Relaxed crystal structures

Nb4BeAs (P4/mcc), relaxed in r2SCAN:
{"group": "P4/mcc", "cell": {"a": 6.073, "c": 5.185}, "sites": [["Nb", "8m", 0.1484, 0.3238, 0], ["Be", "2a", 0, 0, 0.25], ["As", "2c", 0.5, 0.5, 0.25]]}

ZnGa8As9 (I-4m2), relaxed in r2SCAN:
{"group": "I-4m2", "cell": {"a": 11.997, "c": 5.666}, "sites": [["Zn", "2a", 0, 0, 0], ["Ga", "8g", 0.3343, 0.3343, 0], ["Ga", "8i", 0.3321, 0, -0.0024], ["As", "2c", 0, 0.5, 0.25], ["As", "8i", 0.1653, 0, 0.7506], ["As", "8h", 0.3332, 0.8332, 0.25]]}

ZnAl8As9 (I-4m2), relaxed in r2SCAN:
{"group": "I-4m2", "cell": {"a": 12.026, "c": 5.685}, "sites": [["Zn", "2a", 0, 0, 0], ["Al", "8g", 0.3342, 0.3342, 0], ["Al", "8i", 0.3321, 0, -0.0014], ["As", "2c", 0, 0.5, 0.25], ["As", "8i", 0.1661, 0, 0.7497], ["As", "8h", 0.3333, 0.8333, 0.25]]}

BeZnAl6As8 (F-43m), relaxed in r2SCAN:
{"group": "F-43m", "cell": {"a": 11.224}, "sites": [["Zn", "4a", 0, 0, 0], ["Be", "4b", 0.5, 0.5, 0.5], ["Al", "24g", -0.0045, 0.25, 0.25], ["As", "16e", 0.1258, 0.1258, 0.1258], ["As", "16e", 0.6181, 0.6181, 0.6181]]}

BeZnGa6As8 (F-43m), relaxed in r2SCAN:
{"group": "F-43m", "cell": {"a": 11.187}, "sites": [["Zn", "4a", 0, 0, 0], ["Be", "4b", 0.5, 0.5, 0.5], ["Ga", "24g", -0.0037, 0.25, 0.25], ["As", "16e", 0.1252, 0.1252, 0.1252], ["As", "16e", 0.6181, 0.6181, 0.6181]]}

AlSi5As8 (P-42m), relaxed in r2SCAN:
{"group": "P-42m", "cell": {"a": 5.265, "c": 11.07}, "sites": [["Al", "1d", 0.5, 0.5, 0], ["Si", "1b", 0.5, 0.5, 0.5], ["Si", "4m", 0, 0.5, 0.2559], ["As", "4n", 0.2204, 0.2204, 0.1242], ["As", "4n", 0.2249, 0.2249, 0.6096]]}

HgAl8As9 (I-4m2), relaxed in r2SCAN:
{"group": "I-4m2", "cell": {"a": 12.116, "c": 5.738}, "sites": [["Hg", "2a", 0, 0, 0], ["Al", "8g", 0.3321, 0.3321, 0], ["Al", "8i", 0.3339, 0, 0.0001], ["As", "2c", 0, 0.5, 0.25], ["As", "8i", 0.1758, 0, 0.7354], ["As", "8h", 0.3335, 0.8335, 0.25]]}

CuAl7As8 (F-43m), relaxed in r2SCAN:
{"group": "F-43m", "cell": {"a": 11.303}, "sites": [["Cu", "4a", 0, 0, 0], ["Al", "4b", 0.5, 0.5, 0.5], ["Al", "24g", 0.0005, 0.25, 0.25], ["As", "16e", 0.1224, 0.1224, 0.1224], ["As", "16e", 0.625, 0.625, 0.625]]}

BeZnAl6As8 (P3m1), relaxed in r2SCAN:
{"group": "P3m1", "cell": {"a": 7.876, "c": 6.576}, "sites": [["Zn", "1a", 0, 0, 0], ["Be", "1b", "1/3", "2/3", 0.4936], ["Al", "3d", 0.496, 0.504, -0.0017], ["Al", "3d", 0.8307, 0.1693, 0.4905], ["As", "1a", 0, 0, 0.3669], ["As", "1b", "1/3", "2/3", 0.8413], ["As", "3d", 0.49, 0.51, 0.3713], ["As", "3d", 0.8323, 0.1677, 0.8639]]}

ZnAl3As4 (P63mc), relaxed in r2SCAN:
{"group": "P6_3mc", "cell": {"a": 7.949, "c": 6.656}, "sites": [["Zn", "2b", "1/3", "2/3", 0], ["Al", "6c", 0.1666, 0.8334, 0.4954], ["As", "2b", "1/3", "2/3", 0.366], ["As", "6c", 0.1671, 0.8329, 0.8643]]}

ZnAl8As9 (Imm2), relaxed in r2SCAN:
{"group": "Imm2", "cell": {"a": 4, "b": 12.057, "c": 17.05}, "sites": [["Zn", "2a", 0, 0, 0], ["Al", "2a", 0, 0, 0.332], ["Al", "2a", 0, 0, 0.6652], ["Al", "4d", 0, 0.3322, -0.0007], ["Al", "4d", 0, 0.3339, 0.3324], ["Al", "4d", 0, 0.3336, 0.6644], ["As", "2b", 0, 0.5, 0.0816], ["As", "2b", 0, 0.5, 0.4146], ["As", "2b", 0, 0.5, 0.7484], ["As", "4d", 0, 0.1667, 0.0819], ["As", "4d", 0, 0.1668, 0.4154], ["As", "4d", 0, 0.1665, 0.7485]]}

ZnAl8As9 (P3m1), relaxed in r2SCAN:
{"group": "P3m1", "cell": {"a": 4.007, "c": 29.567}, "sites": [["Zn", "1a", 0, 0, 0], ["Al", "1b", "1/3", "2/3", 0.1096], ["Al", "1c", "2/3", "1/3", 0.2208], ["Al", "1a", 0, 0, 0.3319], ["Al", "1b", "1/3", "2/3", 0.4429], ["Al", "1c", "2/3", "1/3", 0.5539], ["Al", "1a", 0, 0, 0.6649], ["Al", "1b", "1/3", "2/3", 0.7759], ["Al", "1c", "2/3", "1/3", 0.8875], ["As", "1a", 0, 0, 0.0825], ["As", "1b", "1/3", "2/3", 0.1935], ["As", "1c", "2/3", "1/3", 0.3043], ["As", "1a", 0, 0, 0.4152], ["As", "1b", "1/3", "2/3", 0.5261], ["As", "1c", "2/3", "1/3", 0.6371], ["As", "1a", 0, 0, 0.748], ["As", "1b", "1/3", "2/3", 0.859], ["As", "1c", "2/3", "1/3", 0.9701]]}
